Relaxed surfaces of Zr4BN2 (C2/m)

Miller indices refer to the conventional cell with roughly a = 10.9 Å, b = 3.3 Å, c = 5.7 Å, beta = 100.0°. A slab's termination, or an adsorbate's site, needn't be the most stable one. Unless it was free, the lattice is the bulk crystal's, which may come from another functional.

A (001) slab (2 B, 4 N and 8 Zr atoms), relaxed in RPBE:
14
Lattice="3.3583 0 0 1.6792 5.5872 0 0 0 24.8188" pbc="T T F"
Zr 1.679 1.608 7.629
N 3.358 2.886 8.196
Zr 1.679 4.475 8.932
B 1.679 0.455 9.561
Zr 3.358 1.986 10.323
N 1.679 3.552 10.988
Zr 3.358 4.906 11.673
Zr 1.679 2.646 13.146
N 3.358 4.001 13.831
Zr 1.679 5.567 14.496
B 1.679 1.511 15.258
Zr 3.358 3.078 15.887
N 1.679 4.667 16.622
Zr 1.679 0.357 17.19

A (001) slab with CO added as an adsorbate (6 B, 1 C, 12 N, 1 O and 24 Zr atoms), relaxed in RPBE with the first 21 atoms held:
44
Lattice="5.0375 5.5872 0 -5.0375 5.5872 0 0 0 24.8188" pbc="T T F"
Zr -3.358 7.196 6.379
Zr 0 7.196 6.379
Zr 3.358 7.196 6.379
N 0 2.886 6.946
N -1.679 8.473 6.946
N 1.679 8.473 6.946
Zr -1.679 4.475 7.682
Zr 1.679 4.475 7.682
Zr 0 10.062 7.682
B -3.358 6.042 8.311
B 0 6.042 8.311
B 3.358 6.042 8.311
Zr 0 1.986 9.073
Zr -1.679 7.574 9.073
Zr 1.679 7.574 9.073
N -1.679 3.552 9.738
N 1.679 3.552 9.738
N 0 9.139 9.738
Zr -3.358 4.906 10.423
Zr 0 4.906 10.423
Zr 3.358 4.906 10.423
Zr -1.679 2.632 11.88
Zr 1.696 2.638 11.91
Zr -0.017 8.225 11.91
N 3.358 4.028 12.535
N -3.366 3.983 12.596
N 0.008 3.983 12.597
Zr -1.679 5.538 13.23
Zr 1.686 5.523 13.285
Zr -0.007 11.11 13.285
B -3.378 7.073 13.977
B 0.02 7.073 13.977
B 3.358 7.079 14.021
Zr -0.016 3.073 14.62
Zr 1.695 8.66 14.62
Zr -1.679 8.53 14.824
N -1.679 4.615 15.311
N 1.7 4.668 15.368
N -0.021 10.255 15.367
Zr -3.277 5.938 16.008
Zr -0.081 5.938 16.008
Zr 3.359 5.885 15.953
C -1.679 7.482 16.667
O -1.679 6.501 17.576
